Relaxed surfaces of TiV2Ge2O10 (P42/mnm)

Miller indices refer to the conventional cell with roughly a = 4.5 Å, c = 14.7 Å. A slab's termination, or an adsorbate's site, needn't be the most stable one. Unless it was free, the lattice is the bulk crystal's, which may come from another functional.

A (110) slab with O2H added as an adsorbate (12 Ge, 1 H, 62 O, 6 Ti and 12 V atoms, net moment 3 μB), relaxed in r2SCAN+U with the first 30 atoms held:
93
Lattice="6.3231 0 0 0 14.6206 0 0 0 23.5645" pbc="T T F"
O 6.32 2.963 5.983
O 6.322 8.817 6.02
O 6.317 0.031 6.099
O 6.32 5.721 6.129
O 6.322 11.614 6.223
V 6.321 4.248 7.027
O 1.989 7.264 7.123
O 4.333 7.265 7.128
V 6.317 10.092 7.052
O 1.944 1.492 7.164
O 4.369 1.494 7.16
O 1.981 4.41 7.165
O 4.337 4.41 7.166
O 1.958 10.091 7.182
O 4.372 10.086 7.193
O 1.909 13.189 7.192
O 4.401 13.178 7.181
Ge 6.317 13.229 7.221
Ge 6.316 1.407 7.281
Ti 6.322 7.185 7.379
Ge 3.16 5.828 7.463
Ge 3.16 8.723 7.473
V 3.159 11.661 7.467
Ti 3.154 14.587 7.468
V 3.158 2.909 7.557
O 6.319 2.907 8.438
O 6.322 5.871 8.637
O 0.003 8.765 8.551
O 6.313 14.615 8.572
O 6.319 11.802 8.658
O 3.161 5.888 9.232
O 3.163 8.696 9.236
O 3.164 2.833 9.273
O 3.168 11.776 9.328
O 3.17 14.617 9.311
V 0.003 11.666 10.391
O 1.295 1.476 10.498
O 5.027 1.472 10.524
O 1.221 4.432 10.527
V 3.16 4.416 10.516
O 5.101 4.43 10.532
Ti 3.16 7.327 10.547
Ge 6.322 8.773 10.511
O 1.22 10.177 10.538
V 3.157 10.232 10.518
Ti 0.003 14.599 10.531
Ge 3.16 1.369 10.639
Ge 6.322 5.843 10.559
O 1.204 7.305 10.551
O 5.118 7.307 10.553
O 5.104 10.183 10.558
O 1.285 13.165 10.578
Ge 3.163 13.202 10.593
O 5.04 13.158 10.614
V 0.001 2.939 10.669
O 3.151 2.879 11.78
O 3.161 5.901 11.838
O 3.124 11.75 11.821
O 3.147 14.607 11.82
O 3.158 8.742 11.853
O 0.017 2.876 12.429
O 0.063 0.036 12.531
O 6.322 5.832 12.545
O 0.01 8.748 12.461
O 0.068 11.694 12.619
V 3.161 2.941 13.514
V 3.188 11.722 13.534
Ge 3.161 5.886 13.605
Ge 3.168 8.791 13.627
Ti 0.004 7.434 13.712
Ge 0.027 13.211 13.745
Ge 0.015 1.468 13.781
O 4.418 1.569 13.8
O 4.44 13.083 13.773
O 1.919 1.578 13.868
O 1.978 4.481 13.896
O 4.341 4.481 13.894
O 1.995 10.194 13.949
O 4.355 10.208 13.906
V 0.001 4.52 14.031
O 1.993 7.331 13.958
O 4.334 7.336 13.957
O 1.947 13.125 14.003
V 0.026 10.359 14.051
Ti 3.188 0.017 14.211
O 6.311 3.028 14.878
O 6.255 0.032 14.965
O 0 8.888 14.96
O 6.322 5.787 15.069
O 6.317 11.661 15.074
H 5.03 14.589 15.709
O 3.054 0.654 15.942
O 4.035 14.232 15.981

A (110) slab with O2H added as an adsorbate (12 Ge, 1 H, 62 O, 6 Ti and 12 V atoms, net moment 1 μB), relaxed in r2SCAN+U with the first 30 atoms held:
93
Lattice="6.3231 0 0 0 14.6206 0 0 0 23.5645" pbc="T T F"
O 6.32 2.963 5.983
O 6.322 8.817 6.02
O 6.317 0.031 6.099
O 6.32 5.721 6.129
O 6.322 11.614 6.223
V 6.321 4.248 7.027
O 1.989 7.264 7.123
O 4.333 7.265 7.128
V 6.317 10.092 7.052
O 1.944 1.492 7.164
O 4.369 1.494 7.16
O 1.981 4.41 7.165
O 4.337 4.41 7.166
O 1.958 10.091 7.182
O 4.372 10.086 7.193
O 1.909 13.189 7.192
O 4.401 13.178 7.181
Ge 6.317 13.229 7.221
Ge 6.316 1.407 7.281
Ti 6.322 7.185 7.379
Ge 3.16 5.828 7.463
Ge 3.16 8.723 7.473
V 3.159 11.661 7.467
Ti 3.154 14.587 7.468
V 3.158 2.909 7.557
O 6.319 2.907 8.438
O 6.322 5.871 8.637
O 0.003 8.765 8.551
O 6.313 14.615 8.572
O 6.319 11.802 8.658
O 3.159 5.888 9.233
O 3.158 8.698 9.237
O 3.16 2.833 9.273
O 3.162 11.775 9.327
O 3.163 14.618 9.314
V 6.321 11.67 10.39
O 1.297 1.476 10.507
O 5.022 1.478 10.516
O 1.22 4.433 10.528
V 3.158 4.421 10.516
O 5.097 4.431 10.531
Ge 6.321 8.775 10.514
O 1.217 10.184 10.549
V 3.159 10.233 10.521
Ti 6.322 14.605 10.537
Ge 3.16 1.377 10.626
Ge 6.32 5.845 10.567
O 1.202 7.307 10.552
Ti 3.159 7.33 10.55
O 5.116 7.308 10.55
O 5.102 10.183 10.55
O 1.285 13.164 10.595
Ge 3.16 13.198 10.587
O 5.035 13.162 10.602
V 6.322 2.943 10.675
O 3.152 2.883 11.784
O 3.157 5.909 11.841
O 3.153 11.754 11.827
O 3.16 14.612 11.82
O 3.158 8.745 11.855
O 0.007 2.875 12.43
O 0.014 0.046 12.521
O 6.32 5.832 12.542
O 6.32 8.746 12.457
O 0.002 11.7 12.629
V 3.161 2.962 13.518
V 3.158 11.718 13.542
Ge 3.157 5.897 13.608
Ge 3.156 8.796 13.63
Ti 6.319 7.448 13.719
Ge 6.32 1.468 13.803
O 4.4 1.588 13.836
Ge 6.319 13.224 13.754
O 1.917 1.587 13.875
O 1.976 4.494 13.901
O 4.339 4.492 13.894
O 1.977 10.203 13.934
O 4.337 10.205 13.929
O 1.908 13.102 13.915
O 4.406 13.103 13.88
V 6.321 4.532 14.029
O 1.987 7.342 13.958
O 4.327 7.341 13.958
Ti 3.146 0.021 14.088
V 6.32 10.373 14.056
O 6.307 0.029 14.949
O 6.314 3.041 14.878
O 6.317 8.891 14.962
O 6.316 5.796 15.068
O 6.313 11.659 15.089
O 3.369 0.05 15.847
H 5.221 0.013 16.142
O 4.417 0.015 16.752

A (110) slab with O2H added as an adsorbate (12 Ge, 1 H, 62 O, 6 Ti and 12 V atoms, net moment 1 μB), relaxed in r2SCAN+U with the first 30 atoms held:
93
Lattice="6.3231 0 0 0 14.6206 0 0 0 23.5645" pbc="T T F"
O 6.32 2.963 5.983
O 6.322 8.817 6.02
O 6.317 0.031 6.099
O 6.32 5.721 6.129
O 6.322 11.614 6.223
V 6.321 4.248 7.027
O 1.989 7.264 7.123
O 4.333 7.265 7.128
V 6.317 10.092 7.052
O 1.944 1.492 7.164
O 4.369 1.494 7.16
O 1.981 4.41 7.165
O 4.337 4.41 7.166
O 1.958 10.091 7.182
O 4.372 10.086 7.193
O 1.909 13.189 7.192
O 4.401 13.178 7.181
Ge 6.317 13.229 7.221
Ge 6.316 1.407 7.281
Ti 6.322 7.185 7.379
Ge 3.16 5.828 7.463
Ge 3.16 8.723 7.473
V 3.159 11.661 7.467
Ti 3.154 14.587 7.468
V 3.158 2.909 7.557
O 6.319 2.907 8.438
O 6.322 5.871 8.637
O 0.003 8.765 8.551
O 6.313 14.615 8.572
O 6.319 11.802 8.658
O 3.162 5.889 9.233
O 3.163 8.697 9.237
O 3.165 2.833 9.272
O 3.169 11.778 9.326
O 3.17 14.619 9.311
V 0.003 11.671 10.389
O 1.297 1.479 10.5
O 5.025 1.474 10.524
O 1.223 4.433 10.526
V 3.161 4.421 10.515
O 5.1 4.432 10.531
Ge -0.001 8.776 10.512
O 1.219 10.181 10.541
V 3.158 10.235 10.518
Ti 0.003 14.604 10.535
Ge 3.16 1.372 10.635
Ge 0 5.845 10.565
O 1.204 7.307 10.551
Ti 3.16 7.33 10.551
O 5.119 7.309 10.554
O 5.104 10.186 10.56
O 1.285 13.166 10.579
Ge 3.163 13.204 10.592
O 5.04 13.159 10.615
V 0.001 2.942 10.672
O 3.154 2.884 11.781
O 3.161 5.907 11.841
O 3.126 11.752 11.822
O 3.148 14.611 11.82
O 3.158 8.745 11.854
O 0.013 2.876 12.429
O 0.056 0.04 12.528
O 0.001 5.832 12.544
O 0.011 8.747 12.459
O 0.066 11.703 12.631
V 3.161 2.949 13.516
V 3.188 11.724 13.533
Ge 3.161 5.892 13.607
Ge 3.169 8.796 13.628
Ti 0.005 7.445 13.715
Ge 0.012 1.465 13.793
O 4.411 1.571 13.814
O 4.435 13.091 13.783
Ge 0.023 13.225 13.755
O 1.921 1.581 13.862
O 1.979 4.487 13.898
O 4.341 4.488 13.897
O 4.356 10.213 13.907
V 0.001 4.527 14.03
O 1.994 7.338 13.959
O 4.335 7.342 13.956
O 1.997 10.2 13.952
O 1.95 13.129 14
V 0.027 10.373 14.058
Ti 3.182 0.019 14.202
O 6.314 3.035 14.876
O 6.263 0.035 14.965
O 0 8.893 14.962
O -0.001 5.792 15.07
O 6.316 11.667 15.089
H 4.931 14.578 15.832
O 3.018 0.637 15.942
O 3.984 14.203 16.027

A (110) slab with O2H added as an adsorbate (12 Ge, 1 H, 62 O, 6 Ti and 12 V atoms, net moment 1 μB), relaxed in r2SCAN+U with the first 30 atoms held:
93
Lattice="6.3231 0 0 0 14.6206 0 0 0 23.5645" pbc="T T F"
O 6.32 2.963 5.983
O 6.322 8.817 6.02
O 6.317 0.031 6.099
O 6.32 5.721 6.129
O 6.322 11.614 6.223
V 6.321 4.248 7.027
O 1.989 7.264 7.123
O 4.333 7.265 7.128
V 6.317 10.092 7.052
O 1.944 1.492 7.164
O 4.369 1.494 7.16
O 1.981 4.41 7.165
O 4.337 4.41 7.166
O 1.958 10.091 7.182
O 4.372 10.086 7.193
O 1.909 13.189 7.192
O 4.401 13.178 7.181
Ge 6.317 13.229 7.221
Ge 6.316 1.407 7.281
Ti 6.322 7.185 7.379
Ge 3.16 5.828 7.463
Ge 3.16 8.723 7.473
V 3.159 11.661 7.467
Ti 3.154 14.587 7.468
V 3.158 2.909 7.557
O 6.319 2.907 8.438
O 6.322 5.871 8.637
O 0.003 8.765 8.551
O 6.313 14.615 8.572
O 6.319 11.802 8.658
O 3.159 5.888 9.233
O 3.158 8.698 9.237
O 3.161 2.834 9.273
O 3.162 11.775 9.326
O 3.163 14.617 9.314
V 6.321 11.669 10.392
O 1.298 1.476 10.507
O 5.022 1.478 10.516
O 1.221 4.433 10.527
V 3.158 4.422 10.516
O 5.097 4.431 10.531
Ge 6.321 8.775 10.514
O 1.217 10.183 10.548
V 3.159 10.233 10.52
O 5.102 10.183 10.548
Ti 6.322 14.604 10.536
Ge 3.161 1.377 10.626
Ge 6.32 5.845 10.567
O 1.202 7.307 10.552
Ti 3.159 7.33 10.55
O 5.116 7.307 10.55
O 1.285 13.164 10.595
Ge 3.16 13.198 10.587
O 5.035 13.163 10.601
V 6.322 2.943 10.676
O 3.151 2.883 11.784
O 3.157 5.908 11.841
O 3.154 11.754 11.825
O 3.161 14.612 11.819
O 3.158 8.745 11.854
O 0.007 2.874 12.43
O 0.011 0.046 12.52
O 6.32 5.832 12.543
O 6.32 8.747 12.457
O 0 11.699 12.622
V 3.16 2.961 13.517
V 3.157 11.719 13.54
Ge 3.156 5.898 13.608
Ge 3.156 8.796 13.629
Ti 6.318 7.448 13.72
Ge 6.318 1.466 13.803
O 4.4 1.589 13.832
Ge 6.318 13.223 13.751
O 1.916 1.587 13.876
O 1.976 4.495 13.901
O 4.337 4.492 13.895
O 1.977 10.204 13.931
O 4.336 10.205 13.928
O 1.906 13.101 13.907
O 4.404 13.104 13.879
V 6.321 4.534 14.03
O 1.986 7.342 13.958
O 4.327 7.342 13.958
Ti 3.144 0.021 14.086
V 6.319 10.372 14.052
O 6.308 0.026 14.948
O 6.314 3.042 14.877
O 6.317 8.891 14.961
O 6.316 5.798 15.07
O 6.314 11.661 15.082
O 3.363 0.039 15.845
H 5.215 14.581 16.143
O 4.409 14.545 16.748

A (110) slab with OH added as an adsorbate (12 Ge, 1 H, 61 O, 6 Ti and 12 V atoms, net moment 1 μB), relaxed in r2SCAN+U with the first 30 atoms held:
92
Lattice="6.3231 0 0 0 14.6206 0 0 0 23.5645" pbc="T T F"
O 6.32 2.963 5.983
O 6.322 8.817 6.02
O 6.317 0.031 6.099
O 6.32 5.721 6.129
O 6.322 11.614 6.223
V 6.321 4.248 7.027
O 1.989 7.264 7.123
O 4.333 7.265 7.128
V 6.317 10.092 7.052
O 1.944 1.492 7.164
O 4.369 1.494 7.16
O 1.981 4.41 7.165
O 4.337 4.41 7.166
O 1.958 10.091 7.182
O 4.372 10.086 7.193
O 1.909 13.189 7.192
O 4.401 13.178 7.181
Ge 6.317 13.229 7.221
Ge 6.316 1.407 7.281
Ti 6.322 7.185 7.379
Ge 3.16 5.828 7.463
Ge 3.16 8.723 7.473
V 3.159 11.661 7.467
Ti 3.154 14.587 7.468
V 3.158 2.909 7.557
O 6.319 2.907 8.438
O 6.322 5.871 8.637
O 0.003 8.765 8.551
O 6.313 14.615 8.572
O 6.319 11.802 8.658
O 3.161 5.863 9.243
O 3.158 8.704 9.237
O 3.162 0.024 9.317
O 3.164 2.853 9.279
O 3.162 11.745 9.312
V 6.319 11.676 10.391
Ti 6.322 0.006 10.537
O 1.303 1.47 10.517
O 5.022 1.467 10.525
O 1.217 4.434 10.539
O 5.109 4.438 10.546
O 1.2 7.318 10.54
Ti 3.159 7.304 10.525
O 5.117 7.315 10.546
Ge 6.32 8.778 10.509
V 3.158 10.218 10.541
Ge 3.157 13.175 10.48
V 3.164 4.379 10.607
Ge 0.002 5.851 10.559
O 1.214 10.192 10.553
O 5.102 10.19 10.552
O 1.298 13.164 10.577
O 5.018 13.167 10.586
Ge 3.163 1.503 10.654
V 0.002 2.959 10.703
O 3.139 5.94 11.842
O 3.155 11.777 11.824
O 3.15 14.602 11.768
O 3.167 2.888 11.878
O 3.156 8.741 11.851
O 0.008 2.834 12.446
O 0.015 0 12.511
O 0.014 5.864 12.536
O 6.319 8.759 12.461
O 6.318 11.721 12.647
V 3.154 11.711 13.532
Ti 3.157 0.02 13.606
Ge 3.15 5.904 13.596
Ge 3.155 8.793 13.623
Ti 6.317 7.441 13.699
O 4.403 1.419 13.795
Ge 6.317 1.402 13.824
O 4.372 4.543 13.799
Ge 6.32 13.22 13.808
O 1.907 1.454 13.85
V 3.14 2.96 13.915
O 1.951 4.522 13.871
O 1.976 10.21 13.924
O 4.333 10.21 13.925
O 1.939 13.127 13.936
O 4.37 13.135 13.924
V 6.297 4.525 14.011
O 1.983 7.353 13.97
O 4.328 7.352 13.959
V 6.315 10.369 14.064
O 6.276 3.009 14.863
O 6.317 8.902 14.966
O 6.312 14.617 14.974
O 6.303 5.78 15.061
O 6.313 11.664 15.101
O 3.357 2.947 15.661
H 4.239 2.848 16.047

A (110) slab with O added as an adsorbate (12 Ge, 61 O, 6 Ti and 12 V atoms, net moment 2 μB), relaxed in r2SCAN+U with the first 30 atoms held:
91
Lattice="6.3231 0 0 0 14.6206 0 0 0 23.5645" pbc="T T F"
O 6.32 2.963 5.983
O 6.322 8.817 6.02
O 6.317 0.031 6.099
O 6.32 5.721 6.129
O 6.322 11.614 6.223
V 6.321 4.248 7.027
O 1.989 7.264 7.123
O 4.333 7.265 7.128
V 6.317 10.092 7.052
O 1.944 1.492 7.164
O 4.369 1.494 7.16
O 1.981 4.41 7.165
O 4.337 4.41 7.166
O 1.958 10.091 7.182
O 4.372 10.086 7.193
O 1.909 13.189 7.192
O 4.401 13.178 7.181
Ge 6.317 13.229 7.221
Ge 6.316 1.407 7.281
Ti 6.322 7.185 7.379
Ge 3.16 5.828 7.463
Ge 3.16 8.723 7.473
V 3.159 11.661 7.467
Ti 3.154 14.587 7.468
V 3.158 2.909 7.557
O 6.319 2.907 8.438
O 6.322 5.871 8.637
O 0.003 8.765 8.551
O 6.313 14.615 8.572
O 6.319 11.802 8.658
O 3.158 5.857 9.247
O 3.157 8.694 9.234
O 3.159 0.026 9.317
O 3.159 2.878 9.275
O 3.16 11.749 9.311
V 6.32 11.667 10.399
O 1.29 1.464 10.509
O 5.026 1.465 10.512
O 1.255 4.439 10.528
O 5.063 4.439 10.527
O 1.205 7.305 10.541
Ti 3.159 7.311 10.513
O 5.114 7.306 10.539
Ge 6.322 8.775 10.528
O 1.217 10.185 10.546
V 3.159 10.217 10.536
O 5.101 10.183 10.544
Ge 3.157 13.173 10.498
Ge 3.158 1.483 10.64
V 3.159 4.353 10.642
Ge 6.321 5.85 10.561
O 1.299 13.167 10.579
O 5.016 13.165 10.581
Ti 6.318 14.605 10.56
V 6.32 2.915 10.721
O 3.158 2.922 11.766
O 3.159 5.859 11.818
O 3.159 8.723 11.836
O 3.158 11.775 11.813
O 3.158 14.616 11.768
O 6.321 2.865 12.418
O 6.319 0.007 12.529
O 6.319 5.841 12.505
O 6.32 8.749 12.451
O 6.319 11.71 12.611
V 3.158 11.711 13.53
Ti 3.158 0.06 13.628
Ge 3.159 5.856 13.608
Ge 3.158 8.775 13.612
Ti 6.32 7.41 13.71
Ge 6.319 13.189 13.806
O 1.893 1.423 13.871
O 4.423 1.423 13.87
Ge 6.32 1.355 13.921
O 1.94 4.527 13.888
O 4.377 4.526 13.888
O 1.989 7.333 13.924
O 4.328 7.333 13.925
O 1.979 10.191 13.904
O 4.337 10.191 13.904
O 1.946 13.119 13.912
O 4.37 13.119 13.912
V 6.321 4.512 14.026
V 6.319 10.333 14.03
V 3.158 2.957 14.292
O 6.319 3.002 14.859
O 6.32 8.878 14.948
O 6.32 5.811 15.039
O 6.32 14.545 15.011
O 6.32 11.632 15.062
O 3.159 2.944 15.858

A (110) slab with O2H added as an adsorbate (12 Ge, 1 H, 62 O, 6 Ti and 12 V atoms, net moment 1 μB), relaxed in r2SCAN+U with the first 30 atoms held:
93
Lattice="6.3231 0 0 0 14.6206 0 0 0 23.5645" pbc="T T F"
O 6.32 2.963 5.983
O 6.322 8.817 6.02
O 6.317 0.031 6.099
O 6.32 5.721 6.129
O 6.322 11.614 6.223
V 6.321 4.248 7.027
O 1.989 7.264 7.123
O 4.333 7.265 7.128
V 6.317 10.092 7.052
O 1.944 1.492 7.164
O 4.369 1.494 7.16
O 1.981 4.41 7.165
O 4.337 4.41 7.166
O 1.958 10.091 7.182
O 4.372 10.086 7.193
O 1.909 13.189 7.192
O 4.401 13.178 7.181
Ge 6.317 13.229 7.221
Ge 6.316 1.407 7.281
Ti 6.322 7.185 7.379
Ge 3.16 5.828 7.463
Ge 3.16 8.723 7.473
V 3.159 11.661 7.467
Ti 3.154 14.587 7.468
V 3.158 2.909 7.557
O 6.319 2.907 8.438
O 6.322 5.871 8.637
O 0.003 8.765 8.551
O 6.313 14.615 8.572
O 6.319 11.802 8.658
O 3.154 5.862 9.245
O 3.152 8.705 9.237
O 3.16 0.024 9.315
O 3.158 2.854 9.282
O 3.161 11.745 9.314
V 6.318 11.677 10.39
Ti 6.322 0.006 10.533
O 1.301 1.472 10.517
O 5.017 1.464 10.523
O 1.21 4.443 10.547
O 5.101 4.433 10.529
Ti 3.156 7.303 10.522
O 5.114 7.323 10.53
Ge 6.319 8.779 10.507
V 3.157 10.218 10.541
Ge 3.155 13.178 10.476
V 3.155 4.375 10.619
Ge 6.31 5.853 10.558
O 1.197 7.314 10.556
O 1.212 10.192 10.555
O 5.1 10.192 10.551
O 1.295 13.162 10.572
O 5.016 13.168 10.587
Ge 3.162 1.51 10.666
V 6.32 2.962 10.689
O 3.191 5.945 11.843
O 3.151 11.779 11.824
O 3.14 14.598 11.763
O 3.159 2.892 11.898
O 3.157 8.744 11.851
O 6.319 2.837 12.433
O 6.264 5.866 12.533
O 6.307 8.762 12.46
O 0.031 14.615 12.505
O 6.32 11.722 12.651
V 3.153 11.716 13.532
Ti 3.171 0.025 13.599
Ge 3.138 5.913 13.595
Ge 3.149 8.798 13.621
O 4.421 1.419 13.722
O 1.909 4.544 13.74
Ti 6.299 7.45 13.699
Ge 6.313 1.402 13.797
Ge 0.006 13.223 13.81
O 1.909 1.449 13.869
O 4.32 4.541 13.92
O 1.973 10.213 13.926
O 4.33 10.217 13.927
O 1.943 13.132 13.943
O 4.374 13.14 13.918
V 3.142 2.963 13.964
V 6.316 4.536 13.997
O 1.969 7.356 13.953
O 4.315 7.364 13.976
V 6.31 10.377 14.067
O 0.001 3.008 14.845
O 6.307 0.007 14.967
O 6.312 8.906 14.965
O 0.013 5.781 15.056
O 6.313 11.671 15.106
O 3.598 2.478 15.672
O 2.507 3.348 15.946
H 1.736 2.751 16.05

A (110) slab with O2H added as an adsorbate (12 Ge, 1 H, 62 O, 6 Ti and 12 V atoms, net moment 1 μB), relaxed in r2SCAN+U with the first 30 atoms held:
93
Lattice="6.3231 0 0 0 14.6206 0 0 0 23.5645" pbc="T T F"
O 6.32 2.963 5.983
O 6.322 8.817 6.02
O 6.317 0.031 6.099
O 6.32 5.721 6.129
O 6.322 11.614 6.223
V 6.321 4.248 7.027
O 1.989 7.264 7.123
O 4.333 7.265 7.128
V 6.317 10.092 7.052
O 1.944 1.492 7.164
O 4.369 1.494 7.16
O 1.981 4.41 7.165
O 4.337 4.41 7.166
O 1.958 10.091 7.182
O 4.372 10.086 7.193
O 1.909 13.189 7.192
O 4.401 13.178 7.181
Ge 6.317 13.229 7.221
Ge 6.316 1.407 7.281
Ti 6.322 7.185 7.379
Ge 3.16 5.828 7.463
Ge 3.16 8.723 7.473
V 3.159 11.661 7.467
Ti 3.154 14.587 7.468
V 3.158 2.909 7.557
O 6.319 2.907 8.438
O 6.322 5.871 8.637
O 0.003 8.765 8.551
O 6.313 14.615 8.572
O 6.319 11.802 8.658
O 3.162 5.875 9.242
O 3.159 8.702 9.241
O 3.165 0.016 9.316
O 3.164 2.849 9.277
O 3.163 11.749 9.317
V 6.32 11.676 10.386
O 1.302 1.467 10.505
O 5.021 1.47 10.525
O 1.22 4.446 10.516
O 5.103 4.443 10.532
O 1.203 7.316 10.549
Ti 3.16 7.314 10.54
Ge 6.322 8.78 10.518
V 3.16 10.223 10.541
Ge 3.158 13.178 10.506
Ti 0 14.618 10.536
V 3.159 4.399 10.583
Ge 0 5.853 10.564
O 5.118 7.315 10.551
O 1.216 10.191 10.558
O 5.103 10.189 10.559
O 1.295 13.155 10.57
O 5.023 13.159 10.585
Ge 3.162 1.469 10.651
V 0.004 2.962 10.659
O 3.145 2.899 11.844
O 3.154 11.778 11.837
O 3.148 14.59 11.777
O 3.156 5.931 11.858
O 3.16 8.746 11.862
O 0.037 2.883 12.401
O 0.01 5.848 12.544
O 6.322 8.751 12.464
O 0.035 14.6 12.49
O 6.321 11.722 12.669
V 3.15 11.734 13.548
O 4.455 1.469 13.56
Ge 3.164 5.917 13.617
Ge 3.16 8.809 13.634
Ti 3.177 0.078 13.678
Ge 0.013 1.432 13.741
O 1.899 1.462 13.706
Ti 0.001 7.454 13.721
V 3.186 2.971 13.771
Ge 0.001 13.242 13.816
O 1.983 4.522 13.911
O 4.363 4.528 13.881
O 1.977 10.223 13.94
O 4.335 10.226 13.94
O 4.376 13.143 13.947
V 0.011 4.532 14.013
O 1.991 7.362 13.977
O 4.334 7.361 13.973
O 1.936 13.153 13.957
V 6.317 10.395 14.079
O 6.314 3.007 14.821
O 6.264 0.065 14.95
O 6.319 8.909 14.97
O 0.003 5.787 15.068
O 6.319 11.681 15.125
O 3.341 2.461 15.556
O 3.396 1.061 15.805
H 4.334 0.94 16.057

A (110) slab with O2H added as an adsorbate (12 Ge, 1 H, 62 O, 6 Ti and 12 V atoms, net moment 1 μB), relaxed in r2SCAN+U with the first 30 atoms held:
93
Lattice="6.3231 0 0 0 14.6206 0 0 0 23.5645" pbc="T T F"
O 6.32 2.963 5.983
O 6.322 8.817 6.02
O 6.317 0.031 6.099
O 6.32 5.721 6.129
O 6.322 11.614 6.223
V 6.321 4.248 7.027
O 1.989 7.264 7.123
O 4.333 7.265 7.128
V 6.317 10.092 7.052
O 1.944 1.492 7.164
O 4.369 1.494 7.16
O 1.981 4.41 7.165
O 4.337 4.41 7.166
O 1.958 10.091 7.182
O 4.372 10.086 7.193
O 1.909 13.189 7.192
O 4.401 13.178 7.181
Ge 6.317 13.229 7.221
Ge 6.316 1.407 7.281
Ti 6.322 7.185 7.379
Ge 3.16 5.828 7.463
Ge 3.16 8.723 7.473
V 3.159 11.661 7.467
Ti 3.154 14.587 7.468
V 3.158 2.909 7.557
O 6.319 2.907 8.438
O 6.322 5.871 8.637
O 0.003 8.765 8.551
O 6.313 14.615 8.572
O 6.319 11.802 8.658
O 3.164 5.875 9.242
O 3.16 8.702 9.241
O 3.168 0.016 9.315
O 3.166 2.85 9.277
O 3.166 11.749 9.316
V 6.321 11.676 10.386
O 1.304 1.466 10.501
O 5.023 1.47 10.527
O 1.222 4.447 10.512
O 5.105 4.442 10.534
O 1.204 7.316 10.548
Ti 3.161 7.313 10.54
Ge 0 8.779 10.518
V 3.16 10.223 10.542
Ge 3.159 13.178 10.505
Ti 0.003 14.617 10.534
V 3.16 4.399 10.583
Ge 0.002 5.852 10.563
O 5.119 7.314 10.553
O 1.217 10.191 10.557
O 5.104 10.189 10.56
O 1.295 13.154 10.567
O 5.024 13.159 10.589
Ge 3.164 1.468 10.65
V 0.007 2.962 10.656
O 3.141 2.899 11.844
O 3.151 11.777 11.836
O 3.145 14.589 11.775
O 3.154 5.931 11.859
O 3.16 8.746 11.862
O 0.049 2.884 12.399
O 0.017 5.848 12.545
O 0.002 8.751 12.464
O 0.045 14.6 12.491
O 0.002 11.721 12.669
O 4.46 1.471 13.537
V 3.149 11.734 13.548
Ge 3.167 5.916 13.618
Ge 3.16 8.809 13.634
Ti 3.183 0.078 13.677
Ge 0.018 1.435 13.734
O 1.904 1.46 13.718
Ti 0.003 7.455 13.722
V 3.193 2.97 13.771
Ge 0.003 13.243 13.817
O 1.989 4.52 13.919
O 4.369 4.527 13.874
O 1.978 10.223 13.942
O 4.335 10.226 13.938
O 4.377 13.142 13.941
V 0.015 4.531 14.011
O 1.993 7.362 13.979
O 4.336 7.36 13.972
O 1.937 13.156 13.961
V 6.318 10.397 14.079
O 6.313 3.006 14.818
O 6.252 0.071 14.95
O 6.319 8.91 14.97
O 0.003 5.786 15.067
O 6.317 11.684 15.124
O 3.382 2.449 15.55
O 3.457 1.049 15.793
H 4.415 0.917 15.972

A (110) slab (12 Ge, 60 O, 6 Ti and 12 V atoms), relaxed in r2SCAN+U with the first 30 atoms held:
90
Lattice="6.3231 0 0 0 14.6206 0 0 0 23.5645" pbc="T T F"
O 6.32 2.963 5.983
O 6.322 8.817 6.02
O 6.317 0.031 6.099
O 6.32 5.721 6.129
O 6.322 11.614 6.223
V 6.321 4.248 7.027
O 1.989 7.264 7.123
O 4.333 7.265 7.128
V 6.317 10.092 7.052
O 1.944 1.492 7.164
O 4.369 1.494 7.16
O 1.981 4.41 7.165
O 4.337 4.41 7.166
O 1.958 10.091 7.182
O 4.372 10.086 7.193
O 1.909 13.189 7.192
O 4.401 13.178 7.181
Ge 6.317 13.229 7.221
Ge 6.316 1.407 7.281
Ti 6.322 7.185 7.379
Ge 3.16 5.828 7.463
Ge 3.16 8.723 7.473
V 3.159 11.661 7.467
Ti 3.154 14.587 7.468
V 3.158 2.909 7.557
O 6.319 2.907 8.438
O 6.322 5.871 8.637
O 0.003 8.765 8.551
O 6.313 14.615 8.572
O 6.319 11.802 8.658
O 3.16 5.88 9.239
O 3.159 8.698 9.24
O 3.163 0.012 9.321
O 3.163 2.852 9.272
O 3.164 11.748 9.314
V 6.322 11.673 10.394
O 1.3 1.465 10.512
O 5.022 1.465 10.52
O 1.215 4.437 10.548
Ti 3.159 7.311 10.549
Ge 0 8.777 10.52
V 3.162 10.216 10.539
Ge 3.161 13.164 10.505
Ti 0.001 0.003 10.554
Ge 3.161 1.465 10.597
V 3.158 4.409 10.562
O 5.102 4.435 10.551
Ge 6.32 5.849 10.572
O 1.202 7.312 10.552
O 5.117 7.313 10.551
O 1.217 10.19 10.552
O 5.105 10.189 10.554
O 1.301 13.168 10.586
O 5.02 13.168 10.595
V 6.322 2.954 10.729
O 3.154 2.879 11.79
O 3.158 11.774 11.827
O 3.158 14.619 11.782
O 3.158 5.925 11.861
O 3.159 8.744 11.858
O 0.014 0.016 12.535
O 0.007 2.833 12.461
O 0.001 8.759 12.465
O 6.318 5.859 12.554
O 0.005 11.724 12.644
V 3.166 11.716 13.542
Ti 3.168 0.038 13.633
V 3.163 2.963 13.637
Ge 3.159 5.9 13.629
Ge 3.16 8.795 13.634
Ti 6.322 7.433 13.71
Ge 0.007 13.213 13.818
Ge 0.007 1.391 13.896
O 4.417 1.435 13.912
O 1.923 1.45 13.933
O 1.948 4.539 13.915
O 4.363 4.531 13.919
O 1.984 10.213 13.93
O 4.341 10.212 13.928
O 1.954 13.131 13.938
O 4.379 13.135 13.93
O 1.987 7.359 13.973
O 4.331 7.359 13.972
V 0.004 4.531 14.061
V 0.003 10.364 14.065
O 6.32 3.01 14.892
O 6.322 8.904 14.971
O 0.007 14.584 15.007
O 6.318 5.809 15.088
O 0 11.661 15.1
